Relaxed structures from a DFT study of the aqueous cleavage of the Zr-N bond of ZrF3-NHZr(OH)3 (a cluster model of the oxidised surface of a nitride of Zr) by HF2⁻; 3 further explicit waters

They can include metastable forms and fragments. Learned potentials proposed many of the starting structures.

The reactants' complex (5 F, 11 H, 1 N, 6 O and 2 Zr atoms, charge -1, singlet), relaxed in B3LYP-D4 in a continuum of water:
25
pbc="F F F"
O 2.521 -0.288 0.785
Zr 0.811 -1.494 0.257
O -1.323 -2.064 -0.138
O 1.121 -1.286 -1.651
N -0.336 -0.096 1.522
Zr -1.583 1.59 0.504
F -0.472 2.814 1.654
F -2.657 3.135 -0.2
F -3.023 1.072 1.782
F 2.532 1.902 -0.135
F -0.272 0.471 -2.908
O 0.102 1.949 -0.901
O 1.342 -3.214 1.058
O -2.111 0.228 -0.954
H 2.803 -0.252 1.713
H -1.782 -1.219 -0.502
H 0.614 -0.627 -2.215
H -1.001 -0.636 2.087
H -1.457 -2.771 -0.789
H 1.064 1.976 -0.605
H 0.047 1.416 -1.759
H 0.289 0.357 2.196
H 2.562 0.732 0.376
H -1.587 0.247 -1.791
H 1.799 -3.944 0.615

The products' complex (5 F, 11 H, 1 N, 6 O and 2 Zr atoms, charge -1, singlet), relaxed in B3LYP-D4 in a continuum of water:
25
pbc="F F F"
O 2.706 -1.909 0.99
Zr 1.068 -0.738 1.141
O 0.239 -1.236 -0.724
O -1.037 0.274 1.363
N -0.266 -2.666 1.759
Zr -1.004 2.421 -2.303
F -1.975 1.444 -0.789
F -2.362 1.694 -3.589
F -1.989 4.123 -2.011
F 0.11 3.107 -3.817
F 0.423 2.922 -0.945
O 1.803 1.013 0.491
O 0.145 0.519 -2.526
O 1.098 -0.456 3.147
H 3.245 -2.229 1.726
H -0.512 -1.833 -0.846
H -1.134 0.894 2.101
H 0.512 -0.746 3.857
H 0.183 -0.223 -1.793
H 0.057 -3.085 2.636
H 1.348 1.724 0
H 0.254 0.097 -3.391
H -1.25 -2.424 1.9
H -0.25 -3.413 1.058
H -1.411 0.724 0.564

An intermediate (5 F, 11 H, 1 N, 6 O and 2 Zr atoms, charge -1, singlet), relaxed in B3LYP-D4 in a continuum of water:
25
pbc="F F F"
O -0.674 1.135 2.337
Zr 0.207 -0.521 1.542
O -1.024 -1.87 2.354
O 1.474 1.115 0.485
N -1.042 -0.518 -0.366
Zr -0.437 0.001 -2.506
F -2.235 -0.68 -3.082
F -0.053 0.349 -4.453
F -1.111 1.844 -2.024
F 1.464 0.661 -2.088
F 0.383 -1.868 -2.4
O 1.806 -0.928 2.688
O -0.45 3.066 0.39
O 1.306 -1.971 0.109
H -1.469 1.058 2.885
H -1.954 -2.057 2.168
H 1.649 0.91 -0.466
H 1.08 -2.031 -0.85
H 2.683 -1.296 2.513
H -1.438 -1.464 -0.418
H -0.755 2.459 1.106
H -0.798 2.682 -0.441
H 2.26 -2.119 0.194
H -1.84 0.079 -0.122
H 0.966 1.964 0.447

An intermediate (5 F, 11 H, 1 N, 6 O and 2 Zr atoms, charge -1, singlet), relaxed in B3LYP-D4 in a continuum of water:
25
pbc="F F F"
O 0.094 -2.706 -0.336
Zr 0.83 -1.033 0.428
O 0.886 -1.258 2.678
O -1.321 -0.651 1.065
N 0.675 0.056 -1.494
Zr -1.138 1.348 -2.177
F 0.245 2.41 -3.211
F -2.551 2.66 -2.757
F -1.358 0.095 -3.729
F 0.669 1.008 3.566
F -0.73 2.4 -0.465
O 0.994 1.128 1.079
O 2.749 -1.476 0.414
O -2.454 0.171 -1.06
H -0.81 -2.954 -0.574
H 0.79 -0.343 3.171
H -1.862 -0.325 0.252
H 0.821 -0.633 -2.24
H 1.691 -1.678 3.017
H 0.364 1.724 0.609
H 0.852 1.237 2.078
H 1.477 0.693 -1.562
H -1.451 0.003 1.768
H -3.013 -0.512 -1.457
H 3.552 -1.364 0.938
